Relaxed structures: P63mc CdSe(11-20) on Pnma SrH2(100)

1 cell of CdSe(11-20) on 2 of SrH2(100), with [0001] along [001]; the film is strained by +3.4% and +2.2% in the plane and −2.6% along its normal. The learned potential PET-MAD placed the film on the substrate, for up to three pairs of terminations. DFT then relaxed up to 6 Å on each side of the interface, with the rest of the substrate held and the rest of the film rigid, and the same atoms of each slab alone.

The interface (22 Cd, 48 H, 22 Se and 24 Sr atoms), relaxed in r2SCAN+rVV10:
116
Lattice="0 7.2865 0 -7.6627 0 0 0 0 53.76" pbc="T T F"
H -4.786 4.979 6.534
H -0.955 4.979 6.534
H -4.784 0.625 6.808
H -0.952 0.625 6.808
Sr -6.697 6.364 7.404
Sr -2.866 6.364 7.404
Sr -4.786 2.851 7.756
Sr -0.955 2.851 7.756
H -6.704 4.082 8.346
H -2.873 4.082 8.346
H -6.7 1.266 8.992
H -2.869 1.266 8.992
H -4.786 5.961 9.376
H -0.955 5.961 9.376
H -4.786 3.109 10.161
H -0.955 3.109 10.161
Sr -6.702 4.469 10.731
Sr -2.87 4.469 10.731
Sr -4.787 0.79 10.823
Sr -0.956 0.79 10.823
H -6.703 6.769 11.468
H -2.872 6.769 11.468
H -6.705 2.345 12.195
H -2.873 2.345 12.195
H -4.789 4.941 12.533
H -0.958 4.941 12.533
H -4.789 0.518 13.284
H -0.958 0.518 13.284
Sr -6.705 6.466 13.877
Sr -2.873 6.466 13.877
Sr -4.789 2.823 14.01
Sr -0.958 2.823 14.01
H -6.705 4.161 14.602
H -2.873 4.161 14.602
H -6.705 1.298 15.354
H -2.873 1.298 15.354
H -4.789 5.988 15.692
H -0.958 5.988 15.692
H -4.789 3.125 16.444
H -0.958 3.125 16.444
Sr -6.705 4.463 17.036
Sr -2.873 4.463 17.036
Sr -4.789 0.82 17.169
Sr -0.958 0.82 17.169
H -6.705 6.769 17.762
H -2.873 6.769 17.762
H -6.705 2.345 18.514
H -2.873 2.345 18.514
H -4.789 4.941 18.852
H -0.958 4.941 18.852
H -4.759 0.52 19.618
H -0.957 0.486 19.671
Sr -2.872 6.388 20.221
Sr -0.958 2.838 20.257
Sr -4.817 2.858 20.303
Sr -6.651 6.538 20.267
H -2.88 4.077 20.943
H -6.744 4.253 20.917
H -2.917 1.241 21.596
H -6.7 1.534 21.553
H -4.559 5.88 22.036
H -1.417 5.887 22.392
H -0.925 3.137 22.58
H -4.915 3.099 22.714
H -6.724 6.754 22.777
Sr -4.791 0.784 23.339
Sr -0.947 0.843 23.322
Sr -6.75 4.52 23.326
Sr -2.909 4.122 23.456
H -2.852 1.806 24.222
H -0.474 3.032 24.749
H -3.644 6.316 24.68
Se -7.114 7.056 25.936
Se -4.865 3.427 26.012
Cd -7.347 2.483 26.298
Cd -4.592 6.074 26.253
Cd -3.497 2.547 28.098
Cd -0.766 6.205 28.104
Se -3.28 7.161 28.232
Se -1.006 3.528 28.288
Se -7.165 7.155 30.247
Cd -7.219 2.546 30.299
Se -4.74 3.511 30.256
Cd -4.676 6.189 30.288
Cd -3.388 2.588 32.364
Se -0.884 3.537 32.363
Cd -0.854 6.23 32.364
Se -3.359 7.181 32.365
Cd -7.22 2.588 34.47
Se -4.716 3.537 34.469
Cd -4.685 6.23 34.471
Se -7.19 7.181 34.472
Cd -3.388 2.588 36.577
Se -0.884 3.537 36.576
Cd -0.854 6.23 36.578
Se -3.359 7.181 36.579
Cd -7.22 2.588 38.684
Se -4.716 3.537 38.683
Cd -4.685 6.23 38.685
Se -7.19 7.181 38.685
Cd -3.388 2.588 40.791
Se -0.884 3.537 40.79
Cd -0.854 6.23 40.791
Se -3.359 7.181 40.792
Cd -7.216 2.55 42.851
Se -4.714 3.503 42.909
Cd -4.687 6.194 42.853
Se -7.193 7.145 42.911
Se -0.872 3.479 44.986
Se -3.373 7.125 44.989
Cd -3.389 2.552 45.061
Cd -0.852 6.191 45.06
Cd -6.806 2.208 46.523
Cd -5.099 5.856 46.527
Se -4.631 3.414 47.21
Se -7.277 7.054 47.212

The strained slab of P63mc CdSe(11-20) alone (22 Cd and 22 Se atoms), relaxed in r2SCAN+rVV10:
44
Lattice="0 7.2865 0 -7.6627 0 0 0 0 34.56" pbc="T T F"
Se -4.621 3.446 6.647
Se -7.27 7.086 6.645
Cd -6.798 2.241 7.333
Cd -5.09 5.889 7.33
Cd -3.382 2.584 8.796
Cd -0.844 6.223 8.797
Se -0.865 3.511 8.87
Se -3.364 7.156 8.869
Se -4.706 3.535 10.948
Se -7.186 7.177 10.948
Cd -7.209 2.582 11.005
Cd -4.679 6.226 11.005
Cd -3.382 2.619 13.066
Se -0.878 3.569 13.066
Cd -0.848 6.262 13.067
Se -3.352 7.212 13.068
Cd -7.213 2.619 15.173
Se -4.709 3.569 15.172
Cd -4.679 6.262 15.174
Se -7.184 7.212 15.175
Cd -3.382 2.619 17.28
Se -0.878 3.569 17.279
Cd -0.848 6.262 17.281
Se -3.352 7.212 17.282
Cd -7.213 2.619 19.387
Se -4.709 3.569 19.386
Cd -4.679 6.262 19.388
Se -7.184 7.212 19.388
Cd -3.382 2.619 21.494
Se -0.878 3.569 21.493
Cd -0.848 6.262 21.494
Se -3.352 7.212 21.495
Cd -7.209 2.581 23.554
Se -4.707 3.534 23.612
Cd -4.68 6.226 23.556
Se -7.186 7.176 23.614
Se -0.865 3.511 25.689
Se -3.366 7.157 25.692
Cd -3.383 2.584 25.764
Cd -0.846 6.223 25.763
Cd -6.8 2.24 27.226
Cd -5.092 5.888 27.23
Se -4.625 3.445 27.913
Se -7.271 7.086 27.915
